Relaxed crystal structures

Sr2TeBr2 (R-3m), relaxed in r2SCAN+rVV10:
{"group": "R-3m", "cell": {"a": 4.634, "c": 29.674}, "sites": [["Te", "3a", 0, 0, 0], ["Sr", "6c", 0, 0, 0.3996], ["Br", "6c", 0, 0, 0.2167]]}

Ba2TeBr2 (P-3m1), relaxed in r2SCAN+rVV10:
{"group": "P-3m1", "cell": {"a": 5.181, "c": 8.539}, "sites": [["Ba", "2d", "1/3", "2/3", 0.2279], ["Te", "1a", 0, 0, 0], ["Br", "2d", "1/3", "2/3", 0.6278]]}

Ba2TeI2 (P-3m1), relaxed in r2SCAN+rVV10:
{"group": "P-3m1", "cell": {"a": 5.069, "c": 10.631}, "sites": [["Ba", "2d", "1/3", "2/3", 0.1873], ["Te", "1a", 0, 0, 0], ["I", "2d", "1/3", "2/3", 0.6451]]}

Ca2TeCl2 (P-3m1), relaxed in r2SCAN+rVV10:
{"group": "P-3m1", "cell": {"a": 4.497, "c": 7.895}, "sites": [["Ca", "2d", "1/3", "2/3", 0.2366], ["Te", "1a", 0, 0, 0], ["Cl", "2d", "1/3", "2/3", 0.6299]]}
